Relaxed structures from a DFT study of these cases:
- a Ga vacancy with added H near the interface of amorphous SiO2 on amorphous InGaZnO4 (model 2)
- a Ga vacancy near the interface of amorphous SiO2 on amorphous InGaZnO4 (model 2)

They can include metastable forms and reference structures, such as a clean host or a free molecule. Learned potentials proposed many of the starting structures, and made any amorphous part.

A periodic cell (Ga19HIn20O150Si35Zn20, charge +3, net moment 1 μB), relaxed in r2SCAN:
245
Lattice="11 0 0 0 11 0 0 0 26.7144" pbc="T T T"
In 8.32 5.858 0.009
In 10.994 9.129 0.048
O 3.455 9.196 0.038
Zn 9.004 1.288 0.222
O 6.97 1.555 0.224
Zn 10.736 3.628 0.528
O 7.186 4.051 0.559
O 6.611 6.987 0.702
Zn 5.828 0.227 0.88
O 6.764 9.567 0.879
Ga 2.518 10.594 1.089
O 9.732 10.696 1.076
Zn 2.668 7.665 1.17
O 9.716 8.007 1.317
O 3.913 6.317 1.648
Zn 2.378 2.577 1.677
O 4.197 0.138 1.783
O 9.585 2.528 1.817
O 1.463 9.238 1.82
O 1.071 4.13 1.912
O 9.064 5.474 2.015
O 1.585 0.912 2.212
Zn 10.687 6.699 2.292
In 8.401 9.333 2.276
Zn 10.515 0.782 2.517
In 7.87 3.523 2.54
In 5.679 6.708 2.563
O 3.481 3.339 3.004
O 1.453 6.895 2.952
In 2.8 5.287 3.099
O 7.416 7.727 3.428
Ga 4.572 10.331 3.431
O 6.622 2.125 3.454
In 0.05 3.625 3.617
O 6.764 5.134 3.626
Ga 1.661 8.661 3.635
O 8.952 10.9 3.588
O 3.581 8.801 3.688
Ga 8.474 6.094 3.764
O 6.383 10.284 3.765
Zn 4.794 2.43 4.022
O 0.073 1.666 4.223
O 9.175 4.149 4.284
O 10.023 6.886 4.347
Zn 1.879 0.894 4.367
O 4.434 6.243 4.38
O 3.841 0.652 4.521
Ga 7.318 0.774 4.51
O 0.903 10.063 4.657
O 1.513 4.644 4.989
Zn 6.924 8.731 5.099
Zn 10.053 0.038 5.249
Ga 5.752 5.151 5.313
Ga 3.756 7.702 5.422
O 1.845 7.853 5.503
O 4.593 3.648 5.646
O 8.639 1.362 5.774
In 0.311 6.376 5.888
O 5.09 8.977 5.947
Ga 2.744 3.671 6.088
O 6.716 6.684 6.088
O 6.182 0.969 6.227
O 2.187 1.892 6.239
In 9.07 3.324 6.221
O 8.348 9.578 6.156
O 7.089 4.16 6.439
Ga 1.098 9.494 6.501
In 4.369 10.964 6.471
O 9.576 5.336 6.91
O 0.01 0.001 6.992
O 4.067 6.647 6.993
Zn 7.869 0.303 7.333
Zn 6.079 2.722 7.259
Ga 7.791 5.791 7.326
O 2.717 9.876 7.275
Ga 0.808 1.564 7.494
Zn 5.662 7.694 7.452
O 10.87 8.352 7.498
O 10.646 2.994 7.6
Ga 9.034 8.772 7.658
O 1.224 6.125 7.805
O 2.841 4.075 7.878
Ga 3.033 5.926 8.303
Zn 10.931 4.721 8.393
O 8.218 7.312 8.419
O 4.455 0.564 8.532
O 7.585 1.882 8.549
Zn 3.404 2.398 8.747
O 8.317 10.012 8.88
O 7.188 5.12 9.033
O 5.468 8.691 8.996
O 1.725 1.558 9.125
In 3.595 9.576 9.138
O 5.211 3.044 9.156
Ga 0.589 7.541 9.152
O 2.482 7.641 9.566
O 10.518 6.125 9.716
O 4.173 5.738 9.824
In 5.982 1.137 9.865
Ga 8.685 5.874 9.94
O 10.057 1.314 9.99
Ga 8.656 2.486 9.973
Ga 5.66 4.648 9.985
Zn 9.7 10.438 10.222
In 6.985 8.78 10.381
O 10.993 8.903 10.444
Ga 0.713 1.846 10.614
O 9.187 4.122 10.592
O 3.286 10.311 10.998
Ga 3.659 6.927 11.179
O 8.033 7.027 11.222
O 5.985 10.546 11.235
O 7.426 1.945 11.291
O 4.008 2.324 11.537
O 1.028 3.312 11.682
In 1.477 9.702 11.726
O 8.549 9.681 11.684
O 5.991 4.699 11.78
O 5.334 7.771 11.829
O 0.756 0.654 12.03
H 2.436 4.607 11.959
Zn 10.528 4.556 12.003
O 3.622 1.631 12.447
O 2.912 5.373 12.358
O 2.734 7.994 12.392
In 9.647 8.015 12.371
O 10.787 6.325 12.628
In 7.405 0.235 12.671
Zn 7.011 3.323 12.707
In 4.378 9.592 12.698
In 6.764 6.352 12.852
Zn 1.35 6.993 13.395
In 0.771 2.081 13.533
O 0.368 8.938 13.48
O 6.186 1.915 13.703
O 8.033 4.717 13.676
O 9.02 0.674 13.822
O 10.278 3.454 13.829
O 2.562 10.35 13.774
O 8.217 7.548 13.917
O 5.722 10.483 14.084
In 3.475 5.073 14.327
O 5.254 6.267 14.409
O 2.433 3.092 14.498
Si 1.25 9.861 14.545
Si 9.099 4.093 14.756
O 0.28 0.145 14.934
Si 5.686 0.932 14.881
Si 9.608 10.994 15.133
O 2.172 6.498 15.165
Si 8.204 8.129 15.437
O 9.08 9.484 15.359
O 4.215 1.33 15.455
O 8.215 3.033 15.596
Si 5.346 7.249 15.747
O 4.049 8.215 15.728
Si 3.239 2.537 15.816
O 6.613 8.218 15.776
O 9.817 5.056 15.861
O 1.509 8.977 15.865
O 4.113 3.955 16.118
O 6.691 0.975 16.157
Si 2.541 7.771 16.16
O 9.298 0.807 16.479
Si 8.029 1.79 16.604
O 8.798 7.249 16.633
O 2.242 2.19 16.992
O 5.267 6.188 16.97
Si 9.381 5.862 17.21
Si 4.8 4.723 17.454
O 2.531 7.461 17.718
O 5.996 3.813 17.95
O 8.286 5.011 18.035
O 8.034 2.325 18.122
O 10.56 6.231 18.246
O 0.41 0.835 18.279
Si 1.683 1.835 18.471
Si 7.476 3.751 18.63
O 3.663 4.807 18.566
O 1.228 3.206 19.184
O 2.845 1.074 19.318
Si 2.571 7.907 19.283
O 9.801 9.767 19.314
O 3.03 9.435 19.493
Si 10.727 0.094 19.554
Si 10.854 6.586 19.813
O 1.116 7.588 19.879
Si 3.799 5.382 20.098
O 3.627 6.976 20.052
O 7.433 3.789 20.234
Si 2.579 10.78 20.283
O 9.823 1.163 20.383
O 9.675 7.439 20.541
O 0.988 10.687 20.504
Si 1.219 3.961 20.62
O 0.138 5.173 20.574
O 5.275 5.152 20.627
Si 9.262 9 20.68
O 2.67 4.614 20.943
O 7.671 9.062 21.028
Si 6.492 4.439 21.384
O 0.968 2.82 21.74
O 3.276 10.985 21.714
Si 9.341 0.62 21.837
O 7.722 0.564 21.944
O 9.823 10.019 21.88
O 7.282 5.548 22.225
Si 7.161 10.048 22.235
O 5.848 3.271 22.294
O 5.566 9.941 22.257
Si 4.328 10.738 22.904
O 9.995 1.561 22.974
Si 0.429 2.299 23.159
O 9.566 5.032 23.361
O 8.814 7.455 23.392
O 4.892 1.123 23.524
Si 8.214 5.936 23.481
Si 5.288 2.673 23.659
O 7.732 9.752 23.737
O 1.35 1.266 24.035
O 3.682 9.894 24.128
O 3.923 3.414 24.203
O 0.458 3.55 24.177
O 0.892 6.086 24.266
Si 10.737 4.958 24.442
Si 8.802 8.726 24.39
O 6.434 2.9 24.799
O 3.198 7.376 24.82
O 7.476 5.68 24.872
O 10.206 9.314 24.881
Si 3.923 8.766 25.257
Si 2.006 6.433 25.384
O 5.527 8.523 25.403
Si 1.149 1.34 25.645
Si 3.416 3.587 25.719
O 8.106 8.197 25.798
O 2.675 5.007 25.925
O 10.175 4.988 25.995
O 10.732 1.929 26.174
O 2.343 2.405 26.268
O 1.431 10.891 26.305
Si 6.317 2.995 26.404
Si 6.662 8.336 26.51
O 1.258 7.231 26.591
O 4.705 3.246 26.704

A periodic cell (Ga19HIn20O150Si35Zn20, charge +1, net moment 1 μB), relaxed in r2SCAN:
245
Lattice="11 0 0 0 11 0 0 0 26.7144" pbc="T T T"
O 3.425 9.21 0.015
In 8.341 5.908 0.069
In 10.933 9.138 0.058
Zn 8.995 1.271 0.25
O 6.952 1.568 0.217
Zn 10.717 3.623 0.558
O 7.177 4.071 0.559
O 6.592 7.006 0.696
Zn 5.831 0.254 0.933
O 6.739 9.579 0.887
O 9.685 10.658 1.04
Ga 2.483 10.612 1.091
Zn 2.643 7.68 1.172
O 9.659 7.937 1.278
Zn 2.391 2.582 1.72
O 3.897 6.346 1.655
O 4.174 0.131 1.771
O 9.557 2.531 1.812
O 1.429 9.238 1.804
O 1.058 4.131 1.934
O 9.034 5.448 2.049
O 1.577 0.924 2.195
Zn 10.656 6.695 2.313
In 8.408 9.348 2.273
Zn 10.513 0.787 2.488
In 7.848 3.518 2.554
In 5.662 6.727 2.575
O 3.548 3.396 2.958
O 1.427 6.894 2.954
In 2.792 5.303 3.122
O 7.395 7.732 3.434
Ga 4.52 10.343 3.434
O 6.602 2.112 3.454
In 0.032 3.621 3.638
O 6.728 5.137 3.64
Ga 1.627 8.662 3.629
O 8.87 10.89 3.629
O 3.536 8.81 3.687
Ga 8.438 6.09 3.786
O 6.316 10.278 3.761
Zn 4.782 2.45 4.052
Zn 1.839 0.891 4.316
O 0.062 1.702 4.293
O 9.15 4.151 4.297
O 4.41 6.275 4.391
O 9.991 6.89 4.354
O 3.796 0.681 4.494
Ga 7.294 0.749 4.518
O 0.869 10.062 4.629
O 1.506 4.643 5.012
Zn 6.855 8.761 5.089
Zn 10.036 0.128 5.212
Ga 5.713 5.158 5.331
Ga 3.714 7.728 5.441
O 1.799 7.854 5.5
O 4.546 3.681 5.659
O 8.577 1.355 5.833
In 0.28 6.365 5.888
O 5.027 9.01 5.972
O 6.681 6.676 6.104
O 6.114 0.989 6.207
In 9.052 3.307 6.223
Ga 2.721 3.674 6.151
O 8.21 9.569 6.23
O 2.244 1.874 6.274
O 7.062 4.144 6.449
In 4.269 0.06 6.478
Ga 1.037 9.494 6.479
O 9.553 5.316 6.915
O 4.027 6.656 7.002
O 10.97 10.998 6.961
O 2.66 9.881 7.247
Zn 6.07 2.701 7.318
Ga 7.761 5.765 7.33
Zn 7.754 0.28 7.382
Ga 0.811 1.541 7.447
Zn 5.637 7.71 7.445
O 10.819 8.36 7.503
O 10.666 2.986 7.565
Ga 8.977 8.757 7.673
O 1.188 6.15 7.793
O 2.754 4.103 7.943
Ga 3 5.961 8.333
Zn 10.948 4.697 8.386
O 8.217 7.265 8.426
O 4.423 0.557 8.555
O 7.446 1.818 8.628
Zn 3.315 2.462 8.924
O 8.271 9.957 8.931
O 7.169 5.095 9.047
O 5.422 8.616 9.043
O 1.678 1.485 9.094
O 5.155 3.116 9.108
Ga 0.55 7.527 9.14
In 3.579 9.577 9.083
O 2.447 7.634 9.552
O 10.517 6.085 9.727
O 4.176 5.779 9.842
O 9.974 1.287 9.933
Ga 8.678 5.844 9.925
Ga 8.561 2.445 9.983
Ga 5.635 4.659 10.006
In 5.739 1.234 10.077
Zn 9.651 10.42 10.247
In 6.955 8.786 10.406
Ga 0.627 1.811 10.537
O 10.949 8.865 10.463
O 9.15 4.079 10.585
O 3.249 10.253 10.951
O 3.964 2.138 11.236
Ga 3.7 6.992 11.18
O 8.05 7.01 11.214
O 5.953 10.521 11.303
O 7.398 1.921 11.359
O 1.028 3.322 11.517
In 1.452 9.701 11.708
O 8.531 9.658 11.725
O 6.005 4.692 11.81
H 2.577 4.622 11.888
O 5.359 7.783 11.873
O 0.648 0.629 11.975
Zn 10.518 4.513 11.981
O 3.496 1.568 12.331
O 2.946 5.408 12.344
In 9.675 7.985 12.34
O 2.746 8.015 12.404
O 10.798 6.28 12.637
In 7.388 0.209 12.709
Zn 7.046 3.315 12.741
In 4.357 9.709 12.682
In 6.816 6.337 12.839
In 1.127 2.131 13.328
Zn 1.384 6.949 13.353
O 0.375 8.906 13.466
O 8.175 4.643 13.67
O 6.17 1.972 13.77
O 10.45 3.353 13.813
O 2.517 10.401 13.756
O 8.93 0.599 13.937
O 8.255 7.506 13.914
O 5.71 10.51 14.13
In 3.591 5.08 14.28
O 5.358 6.244 14.443
O 2.549 3.177 14.512
Si 1.231 9.844 14.535
Si 9.261 3.994 14.727
Si 5.686 0.961 14.913
O 0.264 0.081 14.983
O 2.255 6.47 15.139
Si 9.623 10.925 15.19
Si 8.258 8.067 15.437
O 9.176 9.383 15.418
O 4.215 1.328 15.524
O 8.373 2.967 15.618
O 4.109 8.209 15.71
Si 3.304 2.591 15.841
Si 5.413 7.259 15.755
O 6.675 8.233 15.79
O 1.558 8.938 15.831
O 9.954 4.976 15.853
O 4.215 3.979 16.139
Si 2.6 7.749 16.12
O 6.685 1.01 16.198
O 9.276 0.682 16.567
Si 8.071 1.745 16.623
O 8.79 7.116 16.61
O 2.271 2.294 17.002
O 5.329 6.227 17.007
Si 9.48 5.782 17.183
Si 4.874 4.753 17.468
O 2.59 7.458 17.691
O 6.078 3.865 17.979
O 8.051 2.282 18.149
O 8.446 4.924 18.077
O 10.644 6.244 18.209
O 0.449 0.882 18.254
Si 1.719 1.883 18.461
O 3.722 4.814 18.572
Si 7.549 3.722 18.657
O 1.256 3.235 19.204
Si 2.622 7.922 19.246
O 2.88 1.101 19.294
O 9.829 9.803 19.274
Si 10.76 0.126 19.514
O 3.076 9.455 19.453
Si 10.903 6.613 19.776
O 1.165 7.616 19.849
O 3.67 6.997 20.037
Si 3.841 5.402 20.096
Si 2.614 10.796 20.247
O 7.469 3.777 20.263
O 9.868 1.194 20.356
O 9.716 7.471 20.488
O 1.022 10.697 20.455
Si 1.251 3.997 20.634
O 0.175 5.214 20.569
O 5.314 5.17 20.633
Si 9.294 9.03 20.639
O 2.705 4.648 20.945
O 7.703 9.084 20.988
Si 6.508 4.425 21.4
O 3.305 10.993 21.682
Si 9.37 0.644 21.802
O 0.994 2.861 21.755
O 9.856 10.046 21.837
O 7.749 0.584 21.889
O 5.595 9.961 22.222
Si 7.19 10.069 22.201
O 5.83 3.256 22.283
O 7.278 5.52 22.269
O 10.006 1.588 22.943
Si 4.347 10.738 22.885
Si 0.438 2.323 23.166
O 9.569 5.048 23.38
O 8.773 7.466 23.372
O 4.903 1.118 23.519
Si 8.213 5.941 23.516
Si 5.283 2.674 23.664
O 7.768 9.788 23.696
O 1.345 1.28 24.034
O 3.688 9.88 24.086
O 3.911 3.406 24.195
O 0.455 3.566 24.185
O 0.892 6.093 24.261
Si 8.801 8.735 24.378
Si 10.736 4.971 24.468
O 6.431 2.919 24.792
O 3.194 7.383 24.8
O 10.225 9.269 24.847
O 7.504 5.7 24.919
Si 3.909 8.775 25.25
Si 2.004 6.445 25.383
O 5.514 8.54 25.394
Si 1.137 1.353 25.652
Si 3.407 3.59 25.718
O 8.077 8.248 25.778
O 2.681 5.017 25.907
O 10.182 5 26.016
O 10.717 1.941 26.164
O 2.334 2.417 26.259
O 1.416 10.899 26.289
Si 6.317 3.014 26.406
Si 6.643 8.361 26.514
O 1.253 7.237 26.58
O 4.702 3.259 26.688

A periodic cell (Ga19HIn20O150Si35Zn20, charge +2), relaxed in r2SCAN:
245
Lattice="11 0 0 0 11 0 0 0 26.7144" pbc="T T T"
In 10.949 9.139 0.049
O 3.442 9.203 0.017
In 8.357 5.902 0.055
Zn 9.017 1.279 0.242
O 6.976 1.573 0.219
Zn 10.751 3.633 0.541
O 7.198 4.071 0.561
O 6.609 6.995 0.696
Zn 5.846 0.242 0.884
O 6.75 9.566 0.892
O 9.701 10.665 1.035
Ga 2.507 10.602 1.085
Zn 2.664 7.675 1.162
O 9.691 7.948 1.289
Zn 2.413 2.58 1.705
O 3.918 6.347 1.663
O 4.205 0.126 1.758
O 9.603 2.546 1.826
O 1.459 9.231 1.815
O 1.094 4.14 1.922
O 9.064 5.455 2.049
O 1.606 0.917 2.193
Zn 10.688 6.705 2.315
In 8.432 9.352 2.266
Zn 10.546 0.785 2.474
In 7.885 3.531 2.548
In 5.693 6.725 2.571
O 3.523 3.371 3.014
O 1.45 6.891 2.982
In 2.81 5.299 3.111
O 7.427 7.735 3.437
Ga 4.561 10.339 3.414
O 6.648 2.118 3.451
In 0.045 3.613 3.605
O 6.764 5.142 3.642
Ga 1.659 8.661 3.633
O 8.91 10.887 3.631
O 3.57 8.812 3.706
Ga 8.479 6.101 3.786
O 6.35 10.275 3.782
Zn 4.832 2.442 4.02
Zn 1.877 0.877 4.293
O 0.108 1.705 4.296
O 9.187 4.162 4.308
O 4.442 6.265 4.394
O 10.028 6.89 4.384
O 3.84 0.68 4.477
Ga 7.345 0.75 4.497
O 0.908 10.055 4.647
O 1.53 4.629 5.026
Zn 6.901 8.756 5.098
Zn 10.088 0.144 5.204
Ga 5.759 5.17 5.324
Ga 3.756 7.722 5.433
O 1.843 7.848 5.535
O 4.61 3.66 5.665
O 8.617 1.373 5.816
In 0.337 6.361 5.911
O 5.057 9.003 5.993
Ga 2.757 3.595 6.071
O 6.719 6.702 6.11
O 6.149 0.991 6.226
In 9.111 3.319 6.23
O 8.249 9.576 6.246
O 2.281 1.809 6.286
O 7.124 4.176 6.444
In 4.304 0.046 6.451
Ga 1.075 9.502 6.492
O 9.616 5.335 6.947
O 4.089 6.631 7
O 10.988 10.999 6.979
Zn 6.082 2.737 7.244
Zn 7.811 0.297 7.346
Ga 7.806 5.792 7.324
O 2.691 9.909 7.269
Ga 0.839 1.534 7.479
Zn 5.665 7.727 7.464
O 10.869 8.364 7.535
O 10.713 3 7.599
Ga 9.028 8.788 7.693
O 2.775 3.997 7.877
O 1.291 6.185 7.896
Ga 3.077 5.791 8.23
Zn 10.971 4.725 8.421
O 8.258 7.293 8.435
O 4.471 0.548 8.565
O 7.547 1.864 8.591
Zn 3.382 2.384 8.873
O 8.285 9.988 8.947
O 7.165 5.159 9.045
O 1.715 1.454 9.134
O 5.207 3.125 9.063
O 5.414 8.62 9.073
In 3.604 9.638 9.107
Ga 0.597 7.569 9.182
O 10.546 6.129 9.749
O 4.094 5.775 9.822
O 2.433 7.917 9.761
In 5.931 1.216 9.95
Ga 8.691 5.904 9.918
O 10.028 1.314 9.974
Ga 8.638 2.492 9.975
Ga 5.624 4.687 9.962
Zn 9.652 10.459 10.281
In 6.971 8.813 10.408
O 10.905 8.882 10.502
Ga 0.694 1.789 10.6
O 9.183 4.135 10.564
O 4.036 1.91 11.047
O 3.26 10.393 11.063
Ga 3.645 7.02 11.161
O 8.025 7.033 11.224
O 7.444 1.956 11.335
O 5.957 10.54 11.284
O 1.015 3.264 11.657
In 1.432 9.646 11.728
O 3.503 1.06 11.84
O 5.94 4.706 11.771
O 8.524 9.685 11.753
H 2.457 4.652 11.925
O 5.32 7.788 11.867
O 0.646 0.582 12.018
Zn 10.538 4.547 11.97
O 2.872 5.436 12.351
In 9.641 7.999 12.365
O 2.761 8.054 12.462
O 10.789 6.309 12.639
In 7.385 0.245 12.699
Zn 6.965 3.325 12.706
In 6.764 6.342 12.834
In 4.388 9.61 12.794
Zn 1.353 6.974 13.403
In 0.796 2.052 13.487
O 0.365 8.915 13.507
O 6.125 1.94 13.728
O 8.036 4.692 13.661
O 10.31 3.444 13.828
O 2.54 10.392 13.795
O 8.983 0.704 13.866
O 8.223 7.513 13.925
O 5.742 10.488 14.151
In 3.495 5.048 14.288
O 2.48 3.058 14.444
O 5.271 6.235 14.41
Si 1.238 9.859 14.557
Si 9.118 4.082 14.736
O 0.259 0.132 14.949
Si 5.677 0.951 14.916
Si 9.591 10.993 15.149
O 2.194 6.473 15.163
O 9.064 9.48 15.35
Si 8.207 8.116 15.432
O 4.204 1.302 15.516
O 8.248 3.03 15.602
Si 5.35 7.229 15.736
O 4.06 8.204 15.695
Si 3.234 2.531 15.803
O 9.817 5.064 15.843
O 6.616 8.197 15.777
O 1.523 8.963 15.867
O 4.11 3.948 16.112
Si 2.556 7.755 16.144
O 6.684 1.013 16.188
O 9.284 0.782 16.512
Si 8.04 1.799 16.619
O 8.81 7.257 16.64
O 2.205 2.225 16.966
O 5.255 6.183 16.97
Si 9.39 5.862 17.198
Si 4.797 4.714 17.448
O 2.563 7.456 17.706
O 6.004 3.819 17.947
O 8.293 5.023 18.033
O 8.052 2.344 18.135
O 10.576 6.221 18.231
O 0.413 0.838 18.263
Si 1.681 1.843 18.452
Si 7.482 3.767 18.634
O 3.667 4.795 18.569
O 1.231 3.205 19.185
O 2.854 1.075 19.279
Si 2.587 7.907 19.269
O 9.812 9.771 19.297
Si 10.737 0.097 19.541
O 3.047 9.435 19.478
Si 10.865 6.587 19.797
O 1.127 7.591 19.854
O 3.633 6.973 20.047
Si 3.804 5.378 20.098
O 7.438 3.808 20.237
Si 2.596 10.787 20.26
O 9.841 1.169 20.37
O 9.686 7.443 20.519
O 1.006 10.69 20.481
Si 1.223 3.961 20.622
O 0.147 5.178 20.566
O 5.278 5.153 20.632
Si 9.272 9.005 20.666
O 2.674 4.614 20.942
O 7.681 9.068 21.009
Si 6.489 4.435 21.398
O 3.298 0.002 21.686
O 0.97 2.821 21.738
Si 9.352 0.625 21.823
O 7.733 0.57 21.91
O 9.838 10.026 21.857
O 5.578 9.949 22.234
Si 7.172 10.056 22.219
O 5.841 3.253 22.284
O 7.265 5.531 22.262
Si 4.338 10.74 22.892
O 9.998 1.565 22.962
Si 0.43 2.304 23.163
O 9.567 5.049 23.369
O 8.776 7.464 23.373
O 4.903 1.117 23.525
Si 8.209 5.94 23.508
Si 5.292 2.671 23.664
O 7.752 9.775 23.715
O 1.352 1.274 24.034
O 3.683 9.883 24.097
O 3.926 3.41 24.198
O 0.454 3.561 24.168
O 0.899 6.088 24.258
Si 8.804 8.732 24.38
Si 10.739 4.968 24.451
O 6.441 2.915 24.794
O 3.203 7.376 24.803
O 10.227 9.274 24.846
O 7.504 5.693 24.913
Si 3.92 8.769 25.247
Si 2.01 6.439 25.381
O 5.525 8.534 25.396
Si 1.154 1.347 25.65
Si 3.423 3.591 25.719
O 8.095 8.232 25.787
O 2.686 5.012 25.913
O 10.19 4.997 26.003
O 10.739 1.943 26.169
O 2.354 2.41 26.261
O 1.428 10.893 26.293
Si 6.334 3.017 26.406
Si 6.656 8.349 26.513
O 1.263 7.231 26.584
O 4.717 3.263 26.696

A periodic cell (Ga19HIn20O150Si35Zn20, charge +2, net moment 2 μB), relaxed in r2SCAN:
245
Lattice="11 0 0 0 11 0 0 0 26.7144" pbc="T T T"
O 3.443 9.153 0.036
In 8.355 5.851 0.08
In 10.949 9.091 0.073
Zn 9.013 1.235 0.248
O 6.969 1.524 0.225
Zn 10.734 3.591 0.582
O 7.201 4.024 0.582
O 6.614 6.951 0.718
Zn 5.845 0.203 0.917
O 6.746 9.523 0.913
O 9.7 10.621 1.039
Ga 2.505 10.564 1.084
Zn 2.653 7.628 1.185
O 9.689 7.903 1.326
Zn 2.388 2.572 1.718
O 3.914 6.304 1.699
O 4.197 0.075 1.778
O 9.579 2.493 1.833
O 1.449 9.202 1.821
O 1.062 4.111 1.974
O 9.05 5.408 2.09
O 1.602 0.89 2.175
In 8.43 9.316 2.285
Zn 10.664 6.654 2.372
Zn 10.548 0.77 2.465
In 7.883 3.488 2.583
In 5.689 6.685 2.594
O 1.443 6.864 2.971
O 3.484 3.341 3.059
In 2.792 5.278 3.16
Ga 4.545 10.286 3.434
O 6.614 2.084 3.456
O 7.42 7.689 3.465
Ga 1.63 8.615 3.644
O 8.911 10.876 3.622
In 0.051 3.617 3.699
O 6.746 5.105 3.673
O 3.536 8.77 3.738
Ga 8.471 6.051 3.834
O 6.339 10.24 3.785
Zn 4.803 2.411 4.051
Zn 1.897 0.839 4.248
O 0.157 1.681 4.312
O 9.165 4.106 4.364
O 4.405 6.226 4.438
O 3.828 0.64 4.492
Ga 7.346 0.72 4.485
O 10.023 6.806 4.458
O 0.916 10.029 4.646
O 1.494 4.638 5.105
Zn 6.851 8.709 5.11
Zn 10.103 0.146 5.191
Ga 5.733 5.135 5.341
Ga 3.698 7.682 5.473
O 1.781 7.784 5.58
O 4.589 3.629 5.719
O 8.629 1.376 5.789
O 5.024 8.966 5.994
Ga 2.732 3.648 6.149
In 0.222 6.326 6.125
O 6.152 0.957 6.221
O 6.63 6.67 6.159
O 8.236 9.558 6.183
In 9.11 3.309 6.33
O 2.366 1.828 6.391
In 4.303 -0.001 6.461
O 7.084 4.145 6.458
Ga 1.083 9.463 6.485
O 10.985 10.954 6.976
O 9.533 5.294 7.077
O 3.955 6.652 7.072
Zn 6.032 2.71 7.205
Zn 7.829 0.303 7.288
Ga 7.73 5.751 7.348
O 2.68 9.899 7.3
Ga 0.877 1.461 7.487
Zn 5.567 7.698 7.508
O 10.848 8.304 7.477
O 10.75 2.921 7.624
Ga 9.03 8.791 7.618
O 2.741 4.099 7.943
O 1.052 6.089 8.198
Ga 2.95 5.943 8.408
O 8.212 7.334 8.398
O 4.507 0.581 8.54
O 7.62 1.946 8.516
Zn 3.382 2.375 8.715
Zn 0.27 4.387 8.828
O 8.349 10.05 8.86
O 1.763 1.416 9.15
O 7.108 5.203 9.088
O 5.434 8.703 9.064
O 5.169 3.066 9.204
Ga 0.618 7.753 9.247
In 3.574 9.681 9.17
O 2.538 7.739 9.598
Ga 8.683 6.104 9.838
In 6.039 1.216 9.852
Ga 8.707 2.657 9.875
O 4.108 5.761 9.905
Ga 5.603 4.686 10.019
O 0.408 9.476 10.105
Zn 9.801 10.55 10.073
O 10.059 1.46 10.157
O 9.42 4.359 10.174
O 10.34 6.94 10.308
In 7.039 8.884 10.334
Ga 0.766 2.045 10.548
O 0.999 3.862 10.707
O 3.437 10.432 11.071
O 7.525 2.133 11.249
Ga 3.638 7.083 11.161
O 7.864 7.077 11.207
O 6.162 10.646 11.231
O 3.448 2.698 11.642
O 8.729 9.716 11.614
In 1.547 10.002 11.742
O 5.885 4.711 11.843
H 2.447 4.785 11.791
Zn 10.685 4.81 11.782
O 5.274 7.847 11.895
O 4.274 1.878 11.966
O 1.047 1.077 12.086
In 9.649 7.926 12.257
O 2.813 5.501 12.354
O 2.678 8.13 12.387
In 7.635 0.341 12.568
Zn 7.005 3.392 12.703
In 6.687 6.409 12.828
In 4.431 9.652 12.75
O 10.724 6.291 12.947
Zn 1.38 7.052 13.331
O 0.34 9.103 13.379
O 8.059 4.776 13.636
O 6.396 1.864 13.672
O 10.355 3.544 13.678
O 9.25 0.72 13.808
In 0.591 1.954 13.837
O 2.572 10.436 13.826
O 8.174 7.601 13.853
O 5.803 10.471 14.107
In 3.448 5.039 14.269
O 5.233 6.227 14.423
O 2.395 3.049 14.491
Si 1.267 9.84 14.527
Si 9.175 4.159 14.654
Si 5.791 0.93 14.844
O 0.331 0.114 15.072
O 2.186 6.449 15.147
Si 9.639 10.974 15.172
O 4.31 1.385 15.349
O 9.011 9.518 15.34
Si 8.184 8.126 15.381
O 8.362 3.025 15.491
Si 5.325 7.222 15.745
O 4.038 8.202 15.719
Si 3.272 2.513 15.774
O 9.878 5.054 15.826
O 6.607 8.169 15.787
O 1.477 8.885 15.799
O 4.104 3.948 16.093
Si 2.537 7.715 16.135
O 6.75 1.039 16.154
O 9.33 0.817 16.493
O 8.86 7.264 16.546
Si 8.097 1.854 16.566
O 2.313 2.101 16.968
O 5.227 6.184 16.986
Si 9.417 5.881 17.154
Si 4.792 4.702 17.435
O 2.515 7.44 17.701
O 6.021 3.82 17.907
O 8.28 5.081 17.981
O 8.114 2.419 18.07
O 10.583 6.234 18.209
O 0.464 0.776 18.263
Si 1.74 1.775 18.456
Si 7.498 3.812 18.598
O 3.673 4.74 18.567
O 1.274 3.147 19.162
O 2.896 1.022 19.312
Si 2.587 7.864 19.27
O 9.844 9.723 19.297
Si 10.766 0.052 19.545
O 3.05 9.389 19.491
Si 10.867 6.546 19.789
O 1.143 7.529 19.886
O 3.658 6.931 20.011
Si 3.806 5.336 20.093
O 7.45 3.83 20.202
Si 2.617 10.737 20.289
O 9.854 1.126 20.354
O 0.127 5.11 20.514
O 9.694 7.4 20.521
O 1.024 10.658 20.502
Si 1.223 3.912 20.598
O 5.269 5.103 20.649
Si 9.288 8.965 20.668
O 2.657 4.595 20.931
O 7.698 9.03 21.012
Si 6.503 4.406 21.397
O 0.975 2.782 21.726
O 3.315 10.946 21.714
Si 9.365 0.589 21.812
O 7.746 0.531 21.9
O 9.854 9.991 21.852
Si 7.192 10.017 22.227
O 5.885 3.208 22.284
O 7.269 5.502 22.27
O 5.598 9.903 22.251
O 10.006 1.533 22.947
Si 4.363 10.699 22.915
Si 0.438 2.272 23.159
O 9.563 5.013 23.387
O 8.773 7.43 23.387
O 4.931 1.083 23.526
Si 8.207 5.907 23.526
Si 5.32 2.638 23.668
O 7.777 9.749 23.722
O 1.354 1.244 24.036
O 3.707 9.854 24.125
O 3.949 3.374 24.198
O 0.455 3.527 24.162
O 0.893 6.05 24.273
Si 8.812 8.694 24.4
Si 10.736 4.927 24.469
O 6.46 2.884 24.806
O 3.199 7.346 24.803
O 7.503 5.662 24.931
O 10.239 9.222 24.864
Si 3.925 8.727 25.267
Si 2.012 6.404 25.388
O 5.528 8.482 25.415
Si 1.157 1.317 25.655
Si 3.433 3.555 25.718
O 8.098 8.202 25.806
O 2.7 4.979 25.911
O 10.188 4.947 26.022
O 10.743 1.911 26.182
O 2.356 2.384 26.262
O 1.438 10.859 26.288
Si 6.339 2.975 26.419
Si 6.66 8.307 26.534
O 1.266 7.191 26.594
O 4.722 3.225 26.701
